Relaxed structures: amorphous As22Ge9Ga7S62

A learned potential made each cell by melting and quenching, and set its density. DFT then relaxed only the atoms.

A cell of the glass (As18Ga6Ge7S50), relaxed in r2SCAN-D3:
81
Lattice="13.0368 0 0 0 13.0368 0 0 0 13.0368" pbc="T T T"
Ge 4.125 8.438 0.158
S 8.988 12.958 0.346
As 10.419 11.237 0.58
As 3.142 10.608 0.911
Ge 11.872 2.174 1.147
S 10.014 3.44 1.059
S 5.904 1.434 1.35
S 0.538 7.319 1.603
Ge 2.163 2.32 1.724
S 0.354 3.614 1.876
S 4.329 7.032 1.892
Ga 7.368 12.819 1.901
As 10.018 8.116 1.975
S 1.632 0.17 2.076
S 6.317 10.796 2.199
S 7.836 7.536 2.308
S 9.925 10.326 2.583
S 11.183 0.769 2.782
Ge 2.404 7.76 2.769
S 2.769 9.947 3.044
S 3.515 3.173 3.25
As 5.361 1.858 3.484
Ge 0.093 0.103 3.667
S 10.501 7.379 4.097
S 4.291 12.957 4.054
S 12.924 10.959 4.162
S 7.82 13.002 4.156
As 6.117 11.556 4.313
As 8.304 7.04 4.476
S 1.81 6.602 4.568
S 11.615 3.884 5.317
S 0.633 1.257 5.472
S 7.958 9.007 5.588
S 4.274 8.843 5.937
As 11.514 1.73 6.102
As 3.115 6.93 6.39
As 10.109 4.978 6.531
S 12.727 8.676 6.522
As 0.022 10.91 6.454
S 10.868 11.514 6.492
Ga 6.389 8.406 7.052
S 3.412 12.439 7.164
S 4.579 2.481 7.349
S 8.777 3.229 7.285
S 1.513 3.988 7.316
S 6.515 6.28 7.739
As 5.216 0.426 7.819
Ga 3.853 10.274 7.762
As 1.208 7.781 7.937
S 11.848 1.852 8.35
S 11.349 5.535 8.37
S 6.021 10.125 8.549
As 10.11 11.188 8.616
Ge 12.784 3.848 8.694
S 9.787 8.975 8.834
As 2.961 3.13 8.872
S 2.136 9.511 8.954
As 8.63 4.245 9.302
S 2.076 1.213 9.559
As 6.081 6.152 9.938
S 11.931 11.286 9.912
S 6.475 3.958 10.036
As 5.11 0.35 10.652
S 0.456 4.254 10.741
Ga 11.052 9.335 10.732
S 9.545 2.804 10.765
S 8.272 6.824 10.821
Ga 5.793 10.447 10.891
S 3.824 11.607 10.915
S 7.057 12.376 10.927
S 12.364 7.575 11.253
Ga 1.125 2.19 11.468
S 2.806 7.406 11.735
As 10.317 4.482 12.126
S 12.344 1.089 12.313
S 6.144 8.774 12.33
S 9.431 9.713 12.293
S 8.359 5.738 12.514
Ge 0.927 8.232 12.613
S 2.999 2.363 12.726
S 1.113 10.427 12.904

A cell of the glass (As17Ga5Ge7S48), relaxed in r2SCAN-D3:
77
Lattice="12.8234 0 0 0 12.8234 0 0 0 12.8234" pbc="T T T"
As 10.144 2.06 0.118
S 4.468 3.697 0.245
S 3.997 12.431 0.188
S 7.144 11.104 0.487
As 6.108 0.275 0.753
Ga 3.06 5.235 0.985
S 11.949 2.999 1.094
S 4.019 7.356 1.256
As 7.588 3.435 1.636
S 9.107 5.188 1.84
S 9.017 1.688 2.036
As 0.114 5.82 2.007
S 0.547 8.013 2.578
S 2.706 10.549 2.678
S 1.852 4.752 2.847
Ge 2.738 8.17 2.821
S 9.313 8.215 3.009
S 5.874 0.114 3.104
As 7.956 6.381 3.337
S 0.92 0.427 3.584
S 6.059 9.412 3.581
S 6.803 3.654 3.73
Ga 4.579 11.215 3.916
S 9.428 11.286 3.937
As 0.872 11.042 4.176
Ga 5.312 2.088 4.286
As 8.401 9.449 4.604
S 3.177 2.6 4.7
S 3.252 7.707 4.949
S 12.805 3.807 5.135
S 10.599 1.416 5.246
Ge 0.011 1.566 5.318
As 5.487 7.922 5.288
S 8.682 5.641 5.378
As 10.784 6.353 5.692
S 3.729 12.011 5.831
Ge 10.007 12.236 5.915
S 3.503 4.131 6.045
S 2.093 10.829 6.052
S 5.803 1.472 6.509
S 11.72 11.08 6.73
As 11.378 4.214 6.889
S 5.623 9.551 6.868
As 7.968 1.757 7.143
S 1.081 1.229 7.237
S 8.314 12.339 7.326
S 10.247 7.655 7.474
Ga 4.601 3.14 7.75
S 6.11 4.898 8.05
Ge 12.571 12.577 8.217
S 12.792 5.196 8.393
As 6.606 8.458 8.608
S 11.081 1.113 9.125
Ge 11.576 6.929 9.119
S 4.273 1.802 9.512
S 0.369 8.398 9.481
As 7.492 2.423 9.581
S 4.676 7.91 9.579
As 8.486 5.752 9.736
S 6.925 10.409 9.739
S 1.01 11.616 9.741
S 9.391 3.66 9.758
Ge 5.203 5.768 9.889
S 10.357 10.453 10.03
S 3.107 5.184 10.136
Ge 10.086 12.594 10.61
S 7.989 0.542 10.771
As 12.483 10.109 10.814
S 10.285 6.628 10.919
Ga 3.41 3.156 11.103
S 4.48 11.623 11.216
S 6.899 5.629 11.398
As 5.915 9.92 11.742
S 1.483 2.148 11.78
As 12.783 3.701 11.897
S 10.956 12.777 12.65
S 1 5.768 12.653

A cell of the glass (As18Ga6Ge7S50), relaxed in r2SCAN-D3:
81
Lattice="13.0368 0 0 0 13.0368 0 0 0 13.0368" pbc="T T T"
S 8.001 10.488 0.281
S 0.57 2.964 0.414
Ga 7.757 1.62 0.47
S 7.086 3.748 0.452
As 4.201 7.146 0.645
S 9.998 1.163 0.75
As 0.052 5.138 0.679
As 7.614 8.325 0.723
S 4.439 11.535 0.955
S 2.995 5.477 1.51
Ga 6.513 11.31 1.807
S 9.518 7.602 1.86
S 1.116 11.523 2.218
As 13.007 9.57 2.433
S 7.237 0.394 2.487
As 9.534 0.119 2.649
As 0.071 2.601 2.636
As 7.195 4.076 2.733
Ge 3.237 11.004 2.709
S 12.667 4.821 2.914
S 6.285 6.129 3.002
S 3.285 8.779 3.045
S 2.225 2.244 3.292
S 5.313 2.952 3.32
Ga 4.343 4.987 3.369
S 6.811 9.824 3.495
S 11.333 10.035 3.864
S 9.861 1.991 4.006
As 1.334 8.31 4.096
S 4.028 12.036 4.571
S 12.863 0.014 4.98
Ge 5.514 10.486 5.148
Ga 2.432 3.249 5.288
S 3.168 5.34 5.289
Ge 12.486 10.945 5.533
As 8.695 1.409 5.835
S 7.991 3.567 5.916
S 1.306 9.745 5.858
S 4.578 8.669 6.03
S 0.168 3.218 6.135
As 10.416 5.391 6.124
S 7.217 11.253 6.385
S 12.321 6.456 6.823
Ga 12.589 1.075 6.906
S 3.483 2.046 7.03
S 7.203 6.36 7.027
S 11.034 10.956 7.272
S 9.149 6.866 7.362
S 10.351 1.542 7.59
As 6.935 4.216 7.846
As 0.477 4.804 7.786
Ge 10.329 3.805 8.048
Ge 4.404 8.942 8.214
S 6.925 0.987 8.428
As 3.695 3.673 8.441
As 6.598 11.505 8.514
S 3.254 7.127 8.613
S 4.442 12.235 8.59
S 0.618 0.162 8.678
Ge 12.415 11.398 8.98
S 3.263 10.671 9.105
S 6.345 9.312 9.223
S 12.114 4.035 9.358
S 8.561 4.115 9.398
S 0.417 9.428 9.415
S 8.595 11.606 9.568
As 11.679 8.2 9.921
As 8.252 0.788 10.225
S 4.461 2.62 10.191
Ga 3.074 6.817 10.813
S 11.363 11.753 10.933
S 1.9 4.858 11.035
As 10.178 9.861 11.122
S 5.037 5.858 11.715
S 6.726 0.51 11.82
S 8.366 7.32 11.774
As 3.735 3.963 12.035
S 11.804 8.439 12.234
S 2.683 8.286 12.425
S 10.946 4.845 12.758
Ge 10.178 6.863 12.938

A cell of the glass (As17Ga5Ge8S49), relaxed in r2SCAN-D3:
79
Lattice="12.933 0 0 0 12.933 0 0 0 12.933" pbc="T T T"
Ge 2.476 4.387 0.134
S 7.755 6.809 0.094
As 11.713 8.126 0.29
S 4.574 5.056 0.511
S 0.943 8.795 0.653
As 12.486 12.27 0.809
S 1.874 12.29 1.029
S 12.304 1.584 1.226
As 7.061 10.461 1.51
S 9.391 12.639 1.474
As 10.131 1.873 1.694
S 1.103 4.258 1.866
As 5.492 12.449 1.857
Ga 7.467 7.237 2.307
As 10.909 6.645 2.37
S 5.707 8.799 2.53
Ge 1.338 8.104 2.719
S 3.16 6.92 3.039
S 12.201 11.499 2.952
S 7.269 5.094 3.064
S 9.455 8.101 3.099
Ge 1.42 11.921 3.149
S 6.523 0.851 3.378
Ge 8.582 0.061 3.541
Ga 2.351 4.891 3.621
S 12.497 7.34 3.828
S 2.188 9.875 3.939
S 9.944 1.709 4.052
S 4.328 3.673 4.165
Ga 4.461 9.355 4.485
S 8.821 11.029 4.561
S 2.118 0.402 4.655
As 6.134 4.989 4.941
As 0.019 1.273 5.377
S 5.176 11.276 5.367
S 1.38 4.478 5.607
S 7.541 8.315 5.941
S 7.259 3.464 6.016
Ge 7.155 10.547 5.983
S 11.841 12.335 6.016
As 3.167 3.236 6.247
S 4.008 7.927 6.207
As 5.886 7.04 6.8
S 0.715 1.598 7.49
S 1.488 10.935 7.492
S 4.154 4.677 7.667
S 5.242 1.217 7.98
Ga 6.025 3.355 7.993
S 10.76 9.672 7.98
S 7.411 11.396 8.02
As 12.801 12.448 8.053
S 10.577 5.414 8.256
S 9.52 1.777 8.357
S 0.47 7.236 8.352
Ge 9.016 10.306 9.167
Ge 9.37 3.829 9.287
Ga 12.288 8.871 9.489
As 2.415 10.672 9.531
As 12.45 5.65 9.569
S 7.247 4.325 9.658
S 8.222 8.308 9.831
As 8.365 0.745 10.009
As 4.701 0.429 10.053
S 2.474 12.881 10.128
S 9.64 11.888 10.617
S 5.064 7.329 10.662
S 0.514 10.348 10.746
S 11.375 7.24 11.036
As 4.395 2.707 11.108
S 10.435 3.408 11.215
S 2.062 6.036 11.601
Ge 6.875 8.26 11.609
S 9.078 2.015 11.845
S 2.354 2.421 12.061
S 6.177 10.255 12.376
As 3.846 7.067 12.554
S 6.328 0.384 12.849
S 5.756 2.352 12.921
S 10.496 9.758 12.898

A cell of the glass (As18Ga6Ge7S50), relaxed in r2SCAN-D3:
81
Lattice="13.0368 0 0 0 13.0368 0 0 0 13.0368" pbc="T T T"
S 4.104 10.443 0.086
As 10.394 2.808 0.332
S 5.429 4.21 0.483
As 6.918 2.584 0.854
S 8.651 4.032 1.055
S 7.58 9.35 1.058
Ge 2.523 7.591 1.364
S 11.363 7.635 1.609
Ge 12.07 5.594 1.74
Ga 5.356 9.548 1.725
As 1.801 1.942 1.773
S 1.141 12.786 1.782
S 3.988 1.388 2.041
S 1.344 5.564 2.018
S 1.38 9.402 2.042
S 4.483 7.489 2.326
As 11.577 2.414 2.513
As 12.79 8.4 3.271
S 6.699 2.898 3.445
S 11.182 4.455 3.419
S 10.2 0.992 3.521
S 5.515 10.948 3.497
S 11.541 10.234 3.593
S 4.121 4.538 3.696
As 7.714 11.332 3.673
As 4.532 2.385 4.071
Ga 1.965 4.826 4.201
Ga 8.223 1.544 4.501
S 8.159 9.36 4.801
S 0.981 3.041 5.255
Ge 10.328 9.357 5.283
S 7.524 12.716 5.482
S 10.943 7.254 5.719
S 1.527 6.37 5.806
S 1.244 9.653 5.974
S 9.061 3.181 6.079
As 1.895 11.815 6.183
S 6.508 5.216 6.361
S 5.034 8.197 6.636
S 4.082 11.642 6.743
Ge 0.991 4.547 6.867
S 10.689 10.672 7.032
S 10.47 1.895 7.093
Ge 12.798 10.122 7.589
S 6.321 1.929 7.77
As 7.547 3.783 7.789
S 8.199 7.936 7.849
Ga 11.353 7.11 7.944
As 6.177 6.799 7.981
Ge 4.613 9.909 8.037
S 0.714 12.057 8.125
S 12.225 4.812 8.294
S 2.362 3.949 8.501
S 6.722 10.635 8.616
S 9.318 6.7 9.011
S 10.059 1.951 9.06
S 12.722 8.477 9.071
As 9.199 12.83 9.189
S 3.172 9.689 9.654
Ga 5.522 2.336 9.874
S 4.11 0.566 9.97
As 0.851 4.527 10.077
S 4.939 4.529 10.131
S 11.058 12.102 10.29
As 6.213 11.345 10.634
S 0.491 2.41 10.871
S 6.007 7.796 11.109
S 9.444 9.162 11.08
S 7.902 12.748 11.093
S 7.368 2.639 11.275
S 1.542 12.203 11.39
As 6.596 4.783 11.624
Ga 3.959 8.788 11.62
Ge 7.396 9.254 11.953
As 3.286 0.434 12.071
As 10.169 11.087 12.106
S 2.452 7.205 12.235
As 2.22 2.686 12.315
S 11.688 4.566 12.837
S 12.24 10.547 12.895
As 12.969 12.711 12.887

A cell of the glass (As18Ga6Ge7S51), relaxed in r2SCAN-D3:
82
Lattice="13.092 0 0 0 13.092 0 0 0 13.092" pbc="T T T"
As 1.967 8.95 0.033
S 9.21 9.392 0.513
S 7.393 6.418 0.568
S 2.599 1.252 0.757
S 5.486 11.848 0.77
S 9.737 12.649 1.038
As 10.989 10.672 1.082
As 4.12 8.753 1.295
Ga 4.286 2.843 1.381
S 10.335 4.557 1.691
S 6.227 1.895 2.047
S 3.578 6.626 1.964
As 8.104 5.099 2.171
As 4.801 11.648 2.861
S 0.962 11.911 2.936
As 2.121 0.795 3.03
S 2.94 3.688 3.048
S 0.195 1.914 3.324
S 6.424 10.151 3.427
As 10.873 5.831 3.48
S 8.842 6.791 3.533
As 12.276 13.009 3.782
As 5.585 0.827 3.879
Ge 3.083 6.99 4.1
S 7.802 0.183 4.421
S 1.03 6.15 4.47
S 3.212 9.079 4.654
As 4.206 3.554 4.918
S 10.623 3.988 4.853
S 12.736 9.555 5.019
S 9.581 10.213 5.095
Ge 7.557 11.046 5.057
S 4.658 5.831 5.315
Ge 0.135 7.58 5.937
S 8.507 1.091 6.092
S 12.647 13.054 6.054
S 2.482 3.295 6.309
S 11.67 4.659 6.504
S 11.249 6.664 6.605
Ge 0.209 11.01 6.654
Ga 2.992 9.08 6.93
S 4.834 0.332 6.951
S 6.765 3.727 7.086
S 7.124 10.868 7.221
S 2.335 11.226 7.205
As 9.186 9.87 7.344
Ga 6.677 1.49 7.502
Ga 3.361 1.805 7.747
As 3.787 6.101 7.786
S 1.22 7.889 7.793
S 4.794 8.083 7.923
S 10.354 11.561 8.346
S 12.108 10.506 8.545
Ge 5.603 4.618 8.733
S 1.465 0.944 8.781
S 0.657 4.275 9.162
S 7.308 0.887 9.587
S 4.277 2.935 9.616
S 10.231 2.444 9.67
S 6.927 5.551 10.214
As 0.989 2.393 10.318
S 3.178 6.356 10.491
Ge 1.042 5.831 10.749
S 4.228 12.721 10.678
As 11.613 1.194 10.823
S 12.812 7.602 10.784
As 5.595 1.365 10.936
S 10.414 5.55 11.072
As 3.374 8.619 11.072
As 9.391 10.401 11.594
Ge 9.851 3.502 11.682
S 11.613 10.677 12.006
Ga 6.553 4.766 12.325
S 8.959 12.611 12.254
S 5.158 8.304 12.415
As 11.838 6.511 12.59
S 11.453 2.296 12.736
S 8.012 2.982 12.711
S 4.439 4.155 12.718
S 0.514 5.064 12.771
S 1.703 11.132 12.762
Ga 3.566 12.426 12.833
